Relaxed structures from a DFT study of gaseous CH2ClCH2Cl; name: 1,2-dichloroethane

They can include metastable forms and fragments. An ion may have rearranged or come apart. Learned potentials proposed many of the starting structures.

The neutral form of the molecule with SMILES ClCCCl (2 C, 2 Cl and 4 H atoms, singlet), relaxed in ωB97X-D3(BJ):
8
pbc="F F F"
Cl -1.946 -0.888 0.247
C -0.676 0.34 0.012
C 0.676 -0.34 -0.012
Cl 1.946 0.889 -0.247
H -0.744 1.051 0.833
H -0.876 0.851 -0.928
H 0.876 -0.851 0.928
H 0.744 -1.051 -0.834

The cation of the molecule with SMILES ClCCCl (2 C, 2 Cl and 4 H atoms, charge +1, doublet), relaxed in ωB97X-D3(BJ):
8
pbc="F F F"
Cl -0.875 1.728 0.002
C -0.784 -0.082 -0.039
C 0.697 -0.339 0.147
Cl 1.45 1.062 -0.722
H -1.407 -0.466 0.768
H -1.159 -0.382 -1.015
H 1.053 -1.255 -0.323
H 1.025 -0.265 1.182

The anion of the molecule with SMILES ClCCCl (2 C, 2 Cl and 4 H atoms, charge -1, doublet), relaxed in ωB97X-D3(BJ):
8
pbc="F F F"
Cl -1.882 -1.511 -0.07
C -0.665 -0.049 0.003
C 0.71 -0.509 -0.038
Cl 1.257 2.426 0.138
H -0.931 0.451 0.927
H -0.95 0.554 -0.852
H 1.24 -0.734 0.876
H 1.221 -0.628 -0.983

The neutral form of the molecule with SMILES Cl[CH]CCl (2 C, 2 Cl and 3 H atoms, doublet), relaxed in ωB97X-D3(BJ):
7
pbc="F F F"
Cl 1.98 0.586 -0.678
C 0.802 -0.195 0.255
C -0.599 -0.164 -0.179
Cl -1.403 1.398 0.287
H 1.089 -0.439 1.269
H -1.175 -0.95 0.306
H -0.694 -0.236 -1.26

The cation of the molecule with SMILES Cl[CH]CCl (2 C, 2 Cl and 3 H atoms, charge +1, singlet), relaxed in ωB97X-D3(BJ):
7
pbc="F F F"
Cl 1.92 0.604 -0.644
C 0.674 0.03 0.278
C -0.623 -0.329 -0.283
Cl -0.943 1.294 0.47
H 0.902 -0.224 1.309
H -1.196 -1.094 0.232
H -0.735 -0.28 -1.361

The anion of the molecule with SMILES Cl[CH]CCl (2 C, 2 Cl and 3 H atoms, charge -1, singlet), relaxed in ωB97X-D3(BJ):
7
pbc="F F F"
Cl 2.333 0.484 0.097
C 0.654 -0.011 0.102
C -0.297 0.729 -0.432
Cl -1.738 -2.252 0.942
H 0.454 -0.968 0.574
H -1.306 0.331 -0.379
H -0.099 1.686 -0.903
